Relaxed structures: Fm-3m NaCl(100) on Pm-3m CsPbCl3(110)

6 cells of NaCl(100) on 2 of CsPbCl3(110), with [011] along [1-10]; the film is strained by +1.3% and −4.5% in the plane and +0.8% along its normal. The learned potential PET-MAD placed the film on the substrate, for up to three pairs of terminations. DFT then relaxed up to 6 Å on each side of the interface, with the rest of the substrate held and the rest of the film rigid, and the same atoms of each slab alone.

The interface (72 Cl, 10 Cs, 42 Na and 10 Pb atoms), relaxed in r2SCAN+rVV10:
134
Lattice="0 7.9551 0 -11.2503 0 0 0 0 50.4" pbc="T T F"
Cl -8.445 6.743 6.52
Cl -2.82 6.743 6.52
Pb -8.446 4.307 7.614
Pb -2.821 4.307 7.614
Cl -5.628 4.157 8.046
Cl -0.002 4.157 8.046
Cs -5.63 0.031 8.121
Cs -0.005 0.031 8.121
Cl -8.446 1.853 9.532
Cl -2.82 1.853 9.532
Cl -8.435 5.548 9.997
Cl -2.81 5.548 9.997
Pb -8.438 0 11.675
Cl -5.625 0 11.675
Pb -2.813 0 11.675
Cl 0 0 11.675
Cs -5.625 3.978 11.675
Cs 0 3.978 11.675
Cl -8.438 1.989 13.664
Cl -2.813 1.989 13.664
Cl -8.438 5.966 13.664
Cl -2.813 5.966 13.664
Cs -5.625 0 15.653
Cs 0 0 15.653
Pb -8.438 3.978 15.653
Cl -5.625 3.978 15.653
Pb -2.813 3.978 15.653
Cl 0 3.978 15.653
Cl -8.438 1.989 17.641
Cl -2.813 1.989 17.641
Cl -8.438 5.966 17.641
Cl -2.813 5.966 17.641
Pb -8.438 0 19.63
Cl -5.625 0 19.63
Pb -2.813 0 19.63
Cl 0 0 19.63
Cs -5.625 3.978 19.63
Cs 0 3.978 19.63
Cl -8.368 5.486 21.198
Cl -2.884 5.484 21.2
Cl -8.351 1.965 21.709
Cl -2.899 1.965 21.709
Cs -0.001 0.527 23.127
Cl -0.001 4.114 23.138
Cs -5.624 0.342 23.205
Cl -5.628 4.194 23.468
Pb -8.459 4.351 23.634
Pb -2.794 4.353 23.637
Cl -8.57 6.92 24.379
Cl -2.684 6.923 24.373
Cl -0.066 0.804 26.898
Cl -7.581 4.695 27.014
Cl -3.806 4.704 27.01
Cl -0.071 4.733 26.991
Na -9.415 6.762 26.982
Na -1.966 6.764 26.996
Cl -7.523 0.848 27.085
Cl -3.87 0.838 27.062
Na -5.691 2.799 27.146
Na -5.703 6.721 27.096
Na -9.463 2.747 27.199
Na -1.931 2.743 27.195
Na -3.835 0.776 29.85
Na -0.069 0.755 29.822
Na -3.809 4.752 29.849
Na -0.071 4.771 29.819
Cl -9.441 6.746 29.817
Cl -1.95 6.749 29.82
Na -7.559 0.777 29.857
Cl -9.46 2.759 29.895
Cl -5.694 2.782 29.898
Cl -1.933 2.756 29.89
Na -7.582 4.75 29.853
Cl -5.696 6.724 29.854
Cl -7.571 0.775 32.658
Cl -3.821 0.775 32.658
Cl -0.071 0.775 32.658
Na -9.446 2.764 32.658
Na -5.696 2.764 32.658
Na -1.946 2.764 32.658
Cl -7.571 4.753 32.658
Cl -3.821 4.753 32.658
Cl -0.071 4.753 32.658
Na -9.446 6.741 32.658
Na -5.696 6.741 32.658
Na -1.946 6.741 32.658
Na -7.571 0.775 35.455
Na -3.821 0.775 35.455
Na -0.071 0.775 35.455
Cl -9.446 2.764 35.455
Cl -5.696 2.764 35.455
Cl -1.946 2.764 35.455
Na -7.571 4.753 35.455
Na -3.821 4.753 35.455
Na -0.071 4.753 35.455
Cl -9.446 6.741 35.455
Cl -5.696 6.741 35.455
Cl -1.946 6.741 35.455
Cl -7.571 0.775 38.253
Cl -3.821 0.775 38.253
Cl -0.071 0.775 38.253
Na -9.446 2.764 38.253
Na -5.696 2.764 38.253
Na -1.946 2.764 38.253
Cl -7.571 4.753 38.253
Cl -3.821 4.753 38.253
Cl -0.071 4.753 38.253
Na -9.446 6.741 38.253
Na -5.696 6.741 38.253
Na -1.946 6.741 38.253
Cl -9.442 2.763 41.036
Cl -5.692 2.763 41.036
Cl -1.942 2.763 41.036
Cl -9.442 6.741 41.036
Cl -5.692 6.741 41.036
Cl -1.942 6.741 41.036
Na -7.561 0.778 41.066
Na -3.81 0.778 41.066
Na -0.06 0.778 41.066
Na -7.561 4.756 41.066
Na -3.81 4.756 41.066
Na -0.06 4.756 41.066
Na -9.443 2.762 43.788
Na -5.692 2.762 43.788
Na -1.942 2.762 43.788
Na -9.443 6.739 43.788
Na -5.692 6.739 43.788
Na -1.942 6.739 43.788
Cl -7.568 0.772 43.901
Cl -3.818 0.772 43.901
Cl -0.068 0.772 43.901
Cl -7.568 4.749 43.901
Cl -3.818 4.749 43.901
Cl -0.068 4.749 43.901

The strained slab of Fm-3m NaCl(100) alone (42 Cl and 42 Na atoms), relaxed in r2SCAN+rVV10:
84
Lattice="0 7.9551 0 -11.2503 0 0 0 0 30.24" pbc="T T F"
Cl -7.566 0.757 6.68
Cl -3.815 0.754 6.685
Cl -0.065 0.755 6.68
Cl -7.565 4.734 6.68
Cl -3.817 4.734 6.679
Cl -0.066 4.732 6.679
Na -9.441 2.746 6.796
Na -5.691 2.742 6.794
Na -1.942 2.744 6.792
Na -9.441 6.723 6.792
Na -5.692 6.726 6.796
Na -1.94 6.722 6.794
Na -7.569 0.759 9.502
Na -3.818 0.759 9.507
Na -0.067 0.759 9.495
Cl -9.443 2.746 9.538
Cl -5.694 2.746 9.536
Cl -1.943 2.748 9.537
Na -7.568 4.735 9.496
Na -3.821 4.735 9.5
Na -0.066 4.735 9.503
Cl -9.443 6.723 9.535
Cl -5.693 6.724 9.539
Cl -1.943 6.724 9.54
Cl -7.572 0.762 12.319
Cl -3.822 0.762 12.319
Cl -0.072 0.762 12.319
Na -9.447 2.751 12.319
Na -5.697 2.751 12.319
Na -1.947 2.751 12.319
Cl -7.572 4.74 12.319
Cl -3.822 4.74 12.319
Cl -0.072 4.74 12.319
Na -9.447 6.728 12.319
Na -5.697 6.728 12.319
Na -1.947 6.728 12.319
Na -7.572 0.762 15.116
Na -3.822 0.762 15.116
Na -0.072 0.762 15.116
Cl -9.447 2.751 15.116
Cl -5.697 2.751 15.116
Cl -1.947 2.751 15.116
Na -7.572 4.74 15.116
Na -3.822 4.74 15.116
Na -0.072 4.74 15.116
Cl -9.447 6.728 15.116
Cl -5.697 6.728 15.116
Cl -1.947 6.728 15.116
Cl -7.572 0.762 17.914
Cl -3.822 0.762 17.914
Cl -0.072 0.762 17.914
Na -9.447 2.751 17.914
Na -5.697 2.751 17.914
Na -1.947 2.751 17.914
Cl -7.572 4.74 17.914
Cl -3.822 4.74 17.914
Cl -0.072 4.74 17.914
Na -9.447 6.728 17.914
Na -5.697 6.728 17.914
Na -1.947 6.728 17.914
Na -7.561 0.765 20.727
Na -3.811 0.765 20.727
Na -0.061 0.765 20.727
Cl -9.443 2.75 20.697
Cl -5.693 2.75 20.697
Cl -1.943 2.75 20.697
Na -7.561 4.743 20.727
Na -3.811 4.743 20.727
Na -0.061 4.743 20.727
Cl -9.443 6.728 20.697
Cl -5.693 6.728 20.697
Cl -1.943 6.728 20.697
Na -9.444 2.749 23.449
Na -5.693 2.749 23.449
Na -1.943 2.749 23.449
Na -9.444 6.726 23.449
Na -5.693 6.726 23.449
Na -1.943 6.726 23.449
Cl -7.569 0.759 23.561
Cl -3.819 0.759 23.561
Cl -0.069 0.759 23.561
Cl -7.569 4.736 23.561
Cl -3.819 4.736 23.561
Cl -0.069 4.736 23.561
